Relaxed surfaces of MnPd4 (Cmmm)

Miller indices refer to the conventional cell with roughly a = 3.9 Å, b = 19.6 Å, c = 3.9 Å. A slab's termination, or an adsorbate's site, needn't be the most stable one. Unless it was free, the lattice is the bulk crystal's, which may come from another functional.

A (151) slab (10 Mn and 40 Pd atoms, net moment 54.4 μB), relaxed in r2SCAN:
50
Lattice="5.5085 0 0 1.3336 11.9715 0 0 0 23.3264" pbc="T T F"
Pd 1.365 2.374 7.154
Pd 4.104 2.376 7.159
Pd 2.722 4.748 7.164
Mn 5.475 4.804 7.226
Pd 1.331 7.138 7.168
Pd 4.095 7.155 7.181
Pd 2.702 9.58 7.184
Pd 5.469 9.571 7.179
Mn 4.076 11.931 7.216
Pd 6.829 11.941 7.164
Pd 1.368 0.793 9.412
Pd 4.129 0.79 9.412
Mn 2.74 3.187 9.378
Pd 5.493 3.173 9.401
Pd 1.355 5.574 9.415
Pd 4.101 5.561 9.405
Pd 2.719 7.994 9.448
Pd 5.473 7.999 9.44
Mn 1.334 10.367 9.392
Pd 4.089 10.372 9.423
Pd 2.761 1.588 11.648
Pd 1.374 3.967 11.626
Pd 4.125 3.982 11.647
Mn 5.513 1.606 11.667
Pd 2.731 6.42 11.7
Pd 5.488 6.406 11.679
Pd 1.344 8.799 11.679
Mn 4.101 8.781 11.659
Pd 2.719 11.179 11.663
Pd 5.474 11.179 11.663
Pd 0.016 0.015 13.903
Mn 2.771 0.021 13.935
Pd 1.386 2.393 13.879
Pd 4.141 2.389 13.886
Pd 2.75 4.813 13.911
Pd 5.513 4.827 13.921
Mn 1.365 7.2 13.948
Pd 4.121 7.215 13.926
Pd 2.737 9.594 13.914
Pd 5.485 9.597 13.914
Pd 1.404 0.808 16.142
Pd 4.144 0.817 16.147
Pd 5.519 3.232 16.145
Mn 4.138 5.583 16.1
Mn 1.363 10.427 16.11
Pd 2.775 3.25 16.159
Pd 1.384 5.639 16.163
Pd 2.74 8.014 16.172
Pd 5.51 8.012 16.168
Pd 4.118 10.418 16.162

A (010) slab (4 Mn and 16 Pd atoms, net moment 21 μB), relaxed in r2SCAN:
20
Lattice="3.8828 0 0 0 3.9074 0 0 0 31.8702" pbc="T T F"
Pd 1.941 0 7.182
Pd 0 1.954 7.181
Mn 0 0 9.066
Pd 1.941 1.954 9.1
Pd 1.941 0 11.043
Pd 0 1.954 11.04
Mn 0 0 13.001
Pd 1.941 1.954 12.981
Pd 1.941 0 14.927
Pd 0 1.954 14.936
Pd 0 0 16.944
Pd 1.941 1.954 16.934
Mn 1.941 0 18.869
Pd 0 1.954 18.889
Pd 0 0 20.828
Pd 1.941 1.954 20.831
Mn 1.941 0 22.804
Pd 0 1.954 22.77
Pd 0 0 24.688
Pd 1.941 1.954 24.69

A (001) slab (6 Mn and 24 Pd atoms, net moment 31.9 μB), relaxed in r2SCAN with the first 10 atoms held:
30
Lattice="3.8828 0 0 -1.9414 9.7932 0 0 0 24.0485" pbc="T T F"
Pd 1.941 0 11.047
Mn 0 1.959 11.047
Pd 1.941 3.888 11.047
Pd 0 5.906 11.047
Mn 1.941 7.834 11.047
Pd 0 0 13.001
Pd 1.941 1.945 13.001
Pd 0 3.898 13.001
Pd 1.941 5.895 13.001
Pd 0 7.848 13.001
Pd 1.941 0 7.119
Pd 1.941 3.872 7.144
Pd 0 5.921 7.144
Mn 0 1.984 7.219
Mn 1.941 7.809 7.219
Pd 0 0 9.079
Pd 1.941 1.944 9.095
Pd 0 3.905 9.096
Pd 1.941 5.888 9.096
Pd 0 7.849 9.095
Pd 1.941 0 14.944
Pd 1.941 3.89 14.94
Pd 0 5.903 14.94
Mn 0 1.959 14.977
Mn 1.941 7.834 14.977
Pd 0 0 16.864
Pd 1.941 1.948 16.858
Pd 0 3.899 16.855
Pd 1.941 5.894 16.855
Pd 0 7.845 16.858

A (171) slab (12 Mn and 48 Pd atoms, net moment 65 μB), relaxed in r2SCAN:
60
Lattice="5.5085 0 0 -1.4381 13.7416 0 0 0 25.6381" pbc="T T F"
Pd -0.074 12.025 7.247
Pd 2.688 12.027 7.243
Pd -0.01 0.591 7.567
Mn 2.743 0.551 7.635
Pd 1.369 2.919 7.931
Pd 4.106 2.922 7.936
Pd 2.723 5.243 8.307
Mn -0.03 5.282 8.372
Pd 1.331 7.579 8.675
Pd 4.1 7.592 8.684
Pd -0.039 9.971 9.028
Pd 2.706 9.979 9.041
Pd 1.316 12.333 9.549
Mn 4.07 12.359 9.507
Pd 1.368 0.977 9.921
Pd 4.129 0.974 9.92
Pd -0.014 3.319 10.276
Mn 2.741 3.341 10.256
Pd 4.103 5.675 10.647
Pd 1.354 5.685 10.66
Pd -0.036 8.077 11.04
Pd 2.72 8.073 11.047
Mn 1.336 10.392 11.404
Pd 4.093 10.422 11.408
Pd -0.056 12.781 11.871
Pd 2.705 12.78 11.87
Pd 2.761 1.387 12.25
Mn 0.003 1.399 12.279
Pd 1.374 3.735 12.596
Pd 4.124 3.748 12.617
Pd -0.019 6.13 13.021
Pd 2.731 6.143 13.042
Pd 1.344 8.49 13.388
Mn 4.102 8.478 13.359
Pd -0.037 10.839 13.768
Pd 2.723 10.838 13.767
Mn 1.331 13.227 14.234
Pd 4.083 13.197 14.23
Pd 1.385 1.804 14.591
Pd 4.141 1.8 14.598
Pd 0.002 4.202 14.992
Pd 2.751 4.193 14.978
Mn 1.364 6.537 15.382
Pd 4.12 6.559 15.362
Pd -0.024 8.904 15.719
Pd 2.737 8.9 15.717
Pd 1.352 11.286 16.089
Mn 4.106 11.26 16.131
Pd -0.039 13.64 16.597
Pd 2.706 13.648 16.61
Pd 0.005 2.286 16.954
Pd 2.774 2.298 16.963
Pd 1.383 4.635 17.332
Mn 4.135 4.595 17.266
Pd -0.001 6.955 17.702
Pd 2.736 6.958 17.707
Mn 1.362 9.326 18.003
Pd 4.116 9.287 18.071
Pd -0.02 11.592 18.395
Pd 2.741 11.594 18.392

A (131) slab (10 Mn and 40 Pd atoms, net moment 54 μB), relaxed in r2SCAN with the first 18 atoms held:
50
Lattice="5.5085 0 0 -1.4033 10.6289 0 0 0 26.4609" pbc="T T F"
Pd 4.14 3.047 11.189
Pd 1.386 3.057 11.193
Pd 0.017 0.721 11.702
Mn 2.772 0.735 11.708
Pd 0 9.023 12.215
Pd 2.754 9.023 12.215
Pd 1.386 6.696 12.728
Mn 4.14 6.683 12.723
Pd 0.017 4.361 13.238
Pd 2.772 4.371 13.242
Pd 1.403 1.976 13.726
Pd 4.158 1.986 13.731
Pd 1.386 10.28 14.24
Mn 4.14 10.293 14.246
Pd 0.017 7.953 14.753
Pd 2.772 7.953 14.753
Mn 1.403 5.612 15.26
Pd 4.158 5.625 15.266
Pd 1.379 0.461 7.226
Pd 4.172 0.46 7.229
Pd 1.367 8.77 7.691
Mn 4.121 8.81 7.725
Pd -0.005 6.484 8.177
Pd 2.746 6.497 8.176
Pd 1.367 4.122 8.659
Pd 4.135 4.143 8.668
Mn 0.009 1.823 9.14
Pd 2.762 1.813 9.151
Pd -0.007 10.096 9.705
Pd 2.74 10.096 9.708
Mn 1.371 7.735 10.176
Pd 4.128 7.748 10.206
Pd 0.002 5.428 10.713
Pd 2.758 5.427 10.719
Pd 0.034 3.306 15.776
Pd 2.782 3.295 15.766
Pd 1.417 0.916 16.243
Pd 4.175 0.919 16.249
Mn 1.399 9.234 16.789
Pd 4.151 9.218 16.75
Pd 0.026 6.833 17.34
Pd 2.794 6.833 17.346
Mn 4.168 4.518 17.77
Pd 1.414 4.558 17.809
Pd 0.045 2.222 18.286
Pd 2.811 2.244 18.291
Pd 0.03 10.513 18.789
Pd 2.775 10.522 18.79
Pd 1.406 8.21 19.209
Mn 4.163 8.252 19.155

A (131) slab (10 Mn and 40 Pd atoms, net moment 53.9 μB), relaxed in r2SCAN:
50
Lattice="5.5085 0 0 -1.4033 10.6289 0 0 0 26.4838" pbc="T T F"
Pd 1.371 5.116 7.233
Pd 4.102 5.092 7.229
Pd -0.009 2.813 7.707
Mn 2.742 2.891 7.748
Pd 1.371 0.527 8.178
Pd 4.138 0.526 8.175
Pd 1.36 8.832 8.665
Mn 4.111 8.815 8.706
Pd -0.013 6.547 9.139
Pd 2.74 6.547 9.117
Pd 1.369 4.139 9.721
Pd 4.131 4.152 9.727
Mn 0.005 1.796 10.19
Pd 2.759 1.786 10.211
Pd -0.012 10.083 10.705
Pd 2.736 10.088 10.707
Mn 1.369 7.752 11.183
Pd 4.118 7.758 11.203
Pd 2.752 5.446 11.731
Pd -0.002 5.462 11.747
Pd 4.143 3.048 12.215
Pd 1.385 3.065 12.22
Pd 0.018 0.717 12.725
Mn 2.773 0.733 12.74
Pd 0 9.023 13.242
Pd 2.754 9.023 13.242
Mn 4.139 6.684 13.744
Pd 1.385 6.701 13.759
Pd 0.018 4.352 14.264
Pd 2.769 4.37 14.269
Pd 1.405 1.956 14.737
Pd 4.16 1.972 14.753
Pd 1.39 10.288 15.281
Mn 4.14 10.294 15.301
Pd 0.012 7.963 15.779
Pd 2.773 7.958 15.777
Mn 1.399 5.621 16.294
Pd 4.152 5.632 16.273
Pd 0.034 3.278 16.763
Pd 2.781 3.265 16.757
Pd 1.416 0.871 17.345
Pd 4.172 0.87 17.367
Mn 1.397 9.231 17.778
Pd 4.148 9.214 17.819
Pd 0.033 6.891 18.306
Pd 2.774 6.891 18.309
Mn 4.17 4.527 18.736
Pd 1.412 4.604 18.777
Pd 0.032 2.301 19.251
Pd 2.81 2.326 19.254

A (1 11 1) slab (14 Mn and 56 Pd atoms, net moment 75.2 μB), relaxed in r2SCAN:
70
Lattice="5.5085 0 0 -1.4729 18.0381 0 0 0 26.809" pbc="T T F"
Pd -0.102 17.171 7.317
Pd 2.656 17.17 7.315
Pd -0.011 1.293 8.169
Mn 2.745 1.25 8.217
Pd -0.083 14.824 8.703
Pd 2.671 14.826 8.703
Pd 1.366 3.484 9.004
Pd 4.105 3.486 9.007
Pd 1.285 16.996 9.648
Mn 4.039 17.006 9.608
Pd 2.718 5.67 9.825
Mn -0.029 5.69 9.894
Pd -0.072 12.504 10.093
Pd 2.686 12.506 10.091
Pd 1.373 1.169 10.556
Pd 4.129 1.17 10.556
Pd 1.327 7.87 10.661
Pd 4.094 7.887 10.673
Mn 1.3 14.659 11.019
Pd 4.054 14.69 11.048
Pd -0.006 3.361 11.38
Mn 2.744 3.39 11.364
Pd -0.045 10.14 11.44
Pd 2.702 10.145 11.454
Pd -0.087 16.89 12.002
Pd 2.67 16.891 12.004
Pd 1.36 5.584 12.211
Pd 4.108 5.581 12.185
Pd 1.315 12.341 12.438
Mn 4.07 12.342 12.411
Pd 2.752 1.041 12.938
Mn 0.001 1.064 12.972
Pd -0.041 7.842 13.067
Pd 2.722 7.835 13.076
Pd -0.07 14.569 13.405
Pd 2.685 14.569 13.405
Pd 1.374 3.258 13.742
Pd 4.12 3.264 13.733
Mn 1.333 10.035 13.837
Pd 4.09 10.058 13.871
Mn 1.3 16.796 14.398
Pd 4.054 16.796 14.371
Pd -0.027 5.515 14.598
Pd 2.734 5.518 14.624
Pd -0.052 12.248 14.807
Pd 2.7 12.246 14.805
Pd 1.379 0.96 15.369
Pd 4.14 0.954 15.355
Pd 1.339 7.739 15.429
Mn 4.098 7.709 15.445
Pd 1.316 14.447 15.761
Mn 4.069 14.478 15.79
Pd 0.007 3.229 16.148
Pd 2.748 3.212 16.136
Pd -0.04 9.93 16.253
Pd 2.713 9.93 16.253
Pd -0.068 16.633 16.716
Pd 2.683 16.631 16.718
Mn 1.362 5.409 16.915
Pd 4.124 5.429 16.984
Mn 1.331 12.132 17.201
Pd 4.084 12.141 17.161
Pd -0.032 7.615 17.805
Pd 2.737 7.614 17.802
Pd -0.056 14.313 18.106
Pd 2.698 14.311 18.106
Pd 1.344 9.807 18.64
Mn 4.097 9.849 18.592
Pd -0.037 11.966 19.492
Pd 2.713 11.967 19.494

A (191) slab (14 Mn and 56 Pd atoms, net moment 75.5 μB), relaxed in r2SCAN:
70
Lattice="5.5085 0 0 1.2987 15.7961 0 0 0 27.2278" pbc="T T F"
Pd 2.668 14.545 7.289
Pd 5.428 14.542 7.29
Pd 5.498 0.993 7.893
Mn 2.744 0.953 7.954
Pd 1.368 3.26 8.525
Pd 4.108 3.263 8.53
Pd 2.685 12.344 8.899
Pd 5.437 12.344 8.901
Pd 2.724 5.517 9.168
Mn 5.48 5.547 9.239
Mn 1.3 14.6 9.586
Pd 4.052 14.601 9.624
Pd 1.332 7.792 9.81
Pd 4.101 7.803 9.821
Pd 1.368 1.097 10.279
Pd 4.131 1.092 10.276
Pd 2.707 10.132 10.44
Pd 5.469 10.126 10.427
Mn 2.742 3.394 10.883
Pd 5.494 3.37 10.902
Pd 1.316 12.41 11.243
Mn 4.07 12.409 11.219
Pd 4.104 5.66 11.543
Pd 1.355 5.668 11.557
Pd 2.679 14.721 11.98
Pd 5.443 14.719 11.979
Pd 2.721 7.991 12.219
Pd 5.474 7.995 12.212
Pd 2.762 1.202 12.637
Mn 5.511 1.216 12.666
Mn 1.337 10.251 12.841
Pd 4.094 10.273 12.859
Pd 1.375 3.489 13.25
Pd 4.124 3.501 13.272
Pd 2.702 12.555 13.614
Pd 5.456 12.555 13.614
Pd 2.73 5.824 13.977
Pd 5.49 5.812 13.956
Pd 1.31 14.836 14.369
Mn 4.067 14.858 14.386
Pd 1.343 8.111 14.59
Mn 4.102 8.097 14.562
Pd 1.385 1.322 15.008
Pd 4.14 1.318 15.016
Pd 2.725 10.388 15.248
Pd 5.47 10.39 15.249
Pd 2.75 3.645 15.67
Pd 5.51 3.653 15.684
Mn 1.334 12.7 16.009
Pd 4.088 12.7 15.985
Mn 1.363 5.919 16.345
Pd 4.12 5.943 16.326
Pd 2.697 14.978 16.788
Pd 5.444 14.983 16.801
Pd 2.738 8.216 16.949
Pd 5.482 8.221 16.952
Pd 2.774 1.521 17.418
Pd 5.513 1.51 17.407
Pd 1.352 10.508 17.604
Mn 4.104 10.509 17.641
Mn 4.134 3.766 17.989
Pd 1.381 3.796 18.06
Pd 2.719 12.766 18.329
Pd 5.475 12.765 18.327
Pd 2.737 6.053 18.703
Pd 5.506 6.05 18.698
Pd 4.116 8.321 19.335
Mn 1.361 8.36 19.274
Pd 2.736 10.564 19.939
Pd 5.484 10.567 19.938

A (152) slab (14 Mn and 56 Pd atoms, net moment 75.7 μB), relaxed in r2SCAN with the first 30 atoms held:
70
Lattice="8.6932 0 0 -0.0221 10.7212 0 0 0 24.6619" pbc="T T F"
Mn 0 1.79 10.341
Pd 1.734 3.906 10.328
Mn 5.203 8.221 10.34
Pd 6.937 10.366 10.34
Pd 3.468 6.105 10.352
Pd 2.612 1.421 11.132
Pd 4.347 3.561 11.13
Pd 6.081 5.74 11.145
Pd 7.815 7.879 11.143
Pd 0.856 10.011 11.138
Mn 5.225 1.079 11.935
Pd 6.959 3.196 11.923
Pd 0 5.394 11.947
Mn 1.734 7.511 11.934
Pd 3.468 9.656 11.935
Pd 7.837 0.711 12.726
Pd 0.878 2.851 12.724
Pd 2.612 5.029 12.739
Pd 4.347 7.169 12.737
Pd 6.081 9.301 12.732
Mn 1.756 0.369 13.529
Pd 3.491 2.486 13.517
Pd 5.225 4.684 13.541
Mn 6.959 6.801 13.529
Pd 0 8.946 13.529
Pd 4.369 0.001 14.32
Pd 6.103 2.141 14.318
Pd 7.837 4.319 14.334
Pd 0.878 6.459 14.331
Pd 2.612 8.59 14.326
Pd 5.182 1.064 7.213
Pd 8.666 5.289 7.232
Pd 1.712 7.53 7.231
Mn 6.968 3.212 7.324
Mn 3.465 9.586 7.323
Pd 7.83 0.706 7.963
Pd 0.868 2.816 7.979
Pd 2.6 4.974 7.967
Pd 4.345 7.152 7.982
Pd 6.066 9.279 7.98
Pd 1.733 0.355 8.676
Mn 3.489 2.521 8.719
Pd 5.205 4.63 8.667
Pd 6.944 6.82 8.689
Mn -0.002 8.921 8.719
Pd 4.334 0.012 9.563
Pd 6.069 2.135 9.56
Pd 7.804 4.298 9.573
Pd 0.851 6.457 9.578
Pd 2.577 8.583 9.577
Pd 0.046 1.764 15.081
Pd 1.78 3.954 15.099
Mn 3.496 6.091 15.11
Pd 5.256 8.215 15.087
Mn 6.957 10.386 15.113
Pd 2.641 1.418 15.959
Pd 4.386 3.587 15.968
Pd 6.124 5.746 15.965
Pd 7.847 7.866 15.97
Pd 0.899 10.011 15.954
Pd 5.235 1.077 16.696
Pd 6.986 3.26 16.701
Mn 0.027 5.35 16.663
Pd 1.754 7.53 16.704
Mn 3.51 9.667 16.66
Pd 7.83 0.739 17.386
Pd 0.865 2.924 17.419
Pd 2.604 5.068 17.397
Pd 4.335 7.202 17.405
Pd 6.066 9.345 17.405

A (261) slab (14 Mn and 56 Pd atoms, net moment 75.8 μB), relaxed in r2SCAN with the first 26 atoms held:
70
Lattice="8.7263 0 0 2.5915 11.0956 0 0 0 24.8774" pbc="T T F"
Mn 7.818 10.184 10.516
Pd 9.568 8.063 10.661
Pd 2.591 5.883 10.837
Pd 4.341 3.76 10.983
Pd 6.091 1.635 11.13
Pd 10.432 10.605 11.277
Pd 3.455 8.482 11.423
Pd 5.205 6.301 11.599
Mn 6.955 4.181 11.744
Pd 8.704 2.043 11.897
Mn 4.319 11.001 12.051
Pd 6.069 8.881 12.195
Pd 7.818 6.7 12.372
Pd 9.568 4.577 12.518
Pd 2.591 2.452 12.665
Pd 4.341 0.327 12.812
Pd 8.682 9.299 12.958
Pd 1.706 7.119 13.134
Mn 3.455 4.998 13.278
Pd 5.205 2.861 13.432
Mn 6.955 0.723 13.586
Pd 2.569 9.698 13.73
Pd 4.319 7.518 13.906
Pd 6.069 5.394 14.052
Pd 7.818 3.269 14.199
Pd 0.842 1.144 14.346
Mn 8.807 1.75 7.352
Pd 4.318 10.674 7.355
Mn 6.126 8.551 7.64
Pd 7.837 6.442 7.674
Pd 9.583 4.257 7.812
Pd 2.633 2.147 7.93
Pd 4.375 0.003 8.084
Pd 8.718 8.99 8.239
Pd 1.726 6.843 8.38
Pd 3.466 4.655 8.523
Pd 6.973 0.409 8.748
Mn 5.228 2.554 8.715
Mn 2.603 9.352 8.95
Pd 4.319 7.231 9.063
Pd 6.07 5.076 9.239
Pd 7.778 2.97 9.399
Pd 0.849 0.808 9.629
Pd 5.188 9.784 9.77
Pd 6.943 7.639 9.925
Pd 8.676 5.463 10.091
Mn 1.725 3.364 10.186
Pd 3.473 1.225 10.376
Pd 5.175 10.113 14.469
Pd 6.952 7.945 14.641
Mn 8.687 5.816 14.816
Pd 1.74 3.695 14.933
Mn 3.452 1.534 15.1
Pd 7.818 10.53 15.209
Pd 9.59 8.308 15.448
Pd 2.615 6.201 15.622
Pd 4.343 4.096 15.783
Pd 6.099 1.968 15.926
Pd 10.405 10.941 16.067
Pd 3.444 8.766 16.193
Mn 5.202 6.657 16.305
Pd 6.947 4.512 16.494
Mn 8.711 2.362 16.597
Pd 1.692 0.211 16.773
Pd 6.022 9.134 16.919
Pd 7.782 7.009 17.052
Pd 9.535 4.88 17.17
Pd 2.544 2.722 17.312
Pd 4.283 0.631 17.427
Pd 8.588 9.587 17.584

A (261) slab (14 Mn and 56 Pd atoms, net moment 75.7 μB), relaxed in r2SCAN with the first 26 atoms held:
70
Lattice="8.7263 0 0 2.5915 11.0956 0 0 0 24.8681" pbc="T T F"
Pd 9.568 8.063 10.507
Pd 2.591 5.883 10.683
Pd 4.341 3.76 10.829
Pd 6.091 1.635 10.976
Pd 10.432 10.605 11.123
Pd 3.455 8.482 11.269
Pd 5.205 6.301 11.446
Mn 6.955 4.181 11.59
Pd 8.704 2.043 11.744
Mn 4.319 11.001 11.897
Pd 6.069 8.881 12.042
Pd 7.818 6.7 12.218
Pd 9.568 4.577 12.364
Pd 2.591 2.452 12.511
Pd 4.341 0.327 12.658
Pd 8.682 9.299 12.804
Pd 1.706 7.119 12.98
Mn 3.455 4.998 13.124
Pd 5.205 2.861 13.278
Mn 6.955 0.723 13.432
Pd 2.569 9.698 13.576
Pd 4.319 7.518 13.752
Pd 6.069 5.394 13.898
Pd 7.818 3.269 14.045
Pd 0.842 1.144 14.192
Pd 5.183 10.116 14.338
Pd 4.39 10.61 7.223
Pd 7.843 6.444 7.531
Mn 6.114 8.564 7.486
Pd 9.613 4.263 7.729
Pd 2.624 2.136 7.817
Pd 4.386 0.008 7.947
Pd 8.722 8.985 8.082
Pd 1.729 6.85 8.226
Pd 3.475 4.656 8.385
Mn 5.198 2.552 8.567
Pd 6.959 0.399 8.669
Mn 2.614 9.347 8.813
Pd 4.326 7.223 8.917
Pd 6.083 5.059 9.084
Pd 7.795 2.947 9.252
Pd 0.825 0.833 9.418
Pd 5.183 9.79 9.634
Pd 6.943 7.639 9.772
Pd 8.679 5.466 9.948
Mn 1.727 3.363 10.059
Pd 3.457 1.222 10.232
Mn 7.825 10.182 10.342
Pd 6.932 7.946 14.496
Mn 8.685 5.819 14.68
Pd 1.737 3.701 14.788
Mn 3.451 1.541 14.956
Pd 7.819 10.538 15.071
Pd 9.557 8.356 15.23
Pd 2.633 6.2 15.479
Pd 4.347 4.09 15.632
Pd 6.101 1.967 15.769
Pd 10.412 10.938 15.936
Pd 3.447 8.769 16.105
Mn 5.182 6.658 16.161
Pd 6.959 4.51 16.35
Mn 8.706 2.346 16.44
Pd 1.697 0.224 16.635
Pd 6.041 9.14 16.79
Pd 7.779 7.015 16.936
Pd 9.563 4.916 17.064
Pd 2.531 2.743 17.169
Pd 4.285 0.639 17.287
Mn 10.33 7.494 17.501
Pd 8.644 9.565 17.486
